Relaxed crystal structures

Sn4TeSe3 (Pm), relaxed in vdW-DF-cx:
{"group": "Pm", "cell": {"a": 4.502, "b": 4.228, "c": 11.581, "beta": 89.95}, "sites": [["Sn", "1a", 0, 0, 0], ["Sn", "1a", 0.2739, 0, 0.5171], ["Sn", "1b", 0.4321, 0.5, 0.2754], ["Sn", "1b", 0.7785, 0.5, 0.7768], ["Te", "1a", 0.8933, 0, 0.2538], ["Se", "1a", 0.3672, 0, 0.754], ["Se", "1b", 0.4034, 0.5, 0.0365], ["Se", "1b", 0.8616, 0.5, 0.5418]]}

Zn2TeSe (P-4m2), relaxed in vdW-DF-cx:
{"group": "P-4m2", "cell": {"a": 4.162, "c": 5.863}, "sites": [["Zn", "2g", 0, 0.5, 0.2318], ["Se", "1a", 0, 0, 0], ["Te", "1c", 0.5, 0.5, 0.5]]}

Ga2TeSe (P-3m1), relaxed in vdW-DF-cx:
{"group": "P-3m1", "cell": {"a": 3.926, "c": 16.345}, "sites": [["Se", "2d", "2/3", "1/3", 0.0964], ["Ga", "2d", "1/3", "2/3", 0.1643], ["Ga", "2d", "1/3", "2/3", 0.3136], ["Te", "2d", "2/3", "1/3", 0.3964]]}

Be2TeSe (P-4m2), relaxed in vdW-DF-cx:
{"group": "P-4m2", "cell": {"a": 3.827, "c": 5.397}, "sites": [["Be", "2g", 0, 0.5, 0.2288], ["Se", "1a", 0, 0, 0], ["Te", "1c", 0.5, 0.5, 0.5]]}

Be2TeSe (R3m), relaxed in vdW-DF-cx:
{"group": "R3m", "cell": {"a": 3.826, "c": 18.74}, "sites": [["Se", "3a", 0, 0, 0], ["Be", "3a", 0, 0, 0.1189], ["Te", "3a", 0, 0, 0.5001], ["Be", "3a", 0, 0, 0.6306]]}

Be4TeSe3 (R3m), relaxed in vdW-DF-cx:
{"group": "R3m", "cell": {"a": 3.74, "c": 36.623}, "sites": [["Te", "3a", 0, 0, 0], ["Be", "3a", 0, 0, 0.0666], ["Se", "3a", 0, 0, 0.7526], ["Be", "3a", 0, 0, 0.8138], ["Se", "3a", 0, 0, 0.4999], ["Be", "3a", 0, 0, 0.5611], ["Se", "3a", 0, 0, 0.2471], ["Be", "3a", 0, 0, 0.3077]]}

Be4TeSe3 (P3m1), relaxed in vdW-DF-cx:
{"group": "P3m1", "cell": {"a": 3.729, "c": 12.29}, "sites": [["Te", "1b", "1/3", "2/3", 0], ["Be", "1b", "1/3", "2/3", 0.1989], ["Se", "1c", "2/3", "1/3", 0.257], ["Be", "1c", "2/3", "1/3", 0.4401], ["Se", "1b", "1/3", "2/3", 0.4993], ["Be", "1b", "1/3", "2/3", 0.6823], ["Se", "1c", "2/3", "1/3", 0.7414], ["Be", "1c", "2/3", "1/3", 0.9226]]}

WTeSe (P-3m1), relaxed in vdW-DF-cx:
{"group": "P-3m1", "cell": {"a": 3.393, "c": 13.489}, "sites": [["Se", "2d", "2/3", "1/3", 0.1147], ["W", "2d", "1/3", "2/3", 0.2357], ["Te", "2d", "2/3", "1/3", 0.3751]]}

Be4TeSe3 (I-42m), relaxed in vdW-DF-cx:
{"group": "I-42m", "cell": {"a": 5.285, "c": 10.557}, "sites": [["Te", "2a", 0, 0, 0], ["Se", "2b", 0, 0, 0.5], ["Se", "4d", 0, 0.5, 0.25], ["Be", "8i", 0.2637, 0.2637, 0.1301]]}

Be4TeSe3 (P-43m), relaxed in vdW-DF-cx:
{"group": "P-43m", "cell": {"a": 5.286}, "sites": [["Te", "1a", 0, 0, 0], ["Se", "3c", 0, 0.5, 0.5], ["Be", "4e", 0.2602, 0.2602, 0.2602]]}
